Relaxed surfaces of MnPd3 (Pm-3m)

Miller indices refer to the conventional cell with roughly a = 3.9 Å. A slab's termination, or an adsorbate's site, needn't be the most stable one. Unless it was free, the lattice is the bulk crystal's, which may come from another functional.

A (221) slab (16 Mn and 48 Pd atoms, net moment 0.2 μB), relaxed in r2SCAN:
64
Lattice="5.5175 0 0 0 16.5524 0 0 0 24.6838" pbc="T T F"
Pd 0 10.055 7.248
Mn 2.759 10.042 7.315
Pd 1.368 7.776 7.811
Pd 4.149 7.776 7.811
Pd 1.402 16.058 7.875
Pd 4.116 16.058 7.875
Mn 0 5.523 8.525
Pd 2.759 5.504 8.454
Pd 0 13.769 8.455
Mn 2.759 13.818 8.491
Pd 1.387 11.532 9.037
Pd 4.13 11.532 9.037
Pd 1.388 3.231 9.072
Pd 4.129 3.231 9.072
Mn 2.759 0.914 9.716
Pd 0 0.954 9.717
Mn 0 9.188 9.73
Pd 2.759 9.187 9.767
Pd 1.383 6.89 10.419
Pd 4.135 6.89 10.419
Pd 1.374 15.181 10.415
Pd 4.143 15.181 10.415
Mn 2.759 4.579 10.998
Mn 0 12.869 11.028
Pd 2.759 12.868 11.044
Pd 0 4.586 11.06
Pd 1.381 2.298 11.681
Pd 4.136 2.298 11.681
Pd 1.382 10.577 11.689
Pd 4.136 10.577 11.689
Mn 0 0.015 12.311
Pd 2.759 -0.001 12.346
Pd 0 8.279 12.335
Mn 2.759 8.27 12.371
Pd 1.375 5.982 13.003
Pd 4.142 5.982 13.003
Pd 1.38 14.248 12.992
Pd 4.137 14.248 12.992
Pd 2.759 3.698 13.628
Pd 0 11.962 13.641
Mn 0 3.69 13.682
Mn 2.759 11.941 13.652
Pd 1.374 1.389 14.269
Pd 4.143 1.389 14.269
Pd 1.385 9.645 14.277
Pd 4.133 9.645 14.277
Pd 0 15.631 14.911
Pd 2.759 7.322 14.965
Mn 0 7.355 14.969
Mn 2.759 15.655 14.951
Pd 1.371 5.045 15.612
Pd 4.147 5.045 15.612
Pd 1.373 13.29 15.644
Pd 4.145 13.29 15.644
Pd 0 2.782 16.232
Mn 2.759 2.768 16.161
Mn 0 11.005 16.193
Pd 2.759 11.056 16.231
Pd 1.358 8.767 16.816
Pd 4.159 8.767 16.816
Pd 1.389 0.506 16.872
Pd 4.129 0.506 16.872
Mn 0 14.785 17.366
Pd 2.759 14.774 17.425
